Relaxed structures from a DFT study of gaseous La(SH); name: (sulfanyl)lanthanum

They can include metastable forms and fragments. An ion may have rearranged or come apart. Learned potentials proposed many of the starting structures.

The neutral form of La(SH) (1 H, 1 La and 1 S atoms, singlet), relaxed in ωB97X-D3(BJ):
3
pbc="F F F"
La 0.616 -1.15 1.254
S -0.857 0.281 -0.366
H 0.241 0.869 -0.888

The cation of La(SH) (1 H, 1 La and 1 S atoms, charge +1, doublet), relaxed in ωB97X-D3(BJ):
3
pbc="F F F"
La 0.65 -1.16 1.288
S -0.803 0.222 -0.333
H 0.154 0.938 -0.955

The anion of La(SH) (1 H, 1 La and 1 S atoms, charge -1, doublet), relaxed in ωB97X-D3(BJ):
3
pbc="F F F"
La 0.045 -0.729 -1.747
S -0.356 0.796 0.476
H 0.311 -0.067 1.271
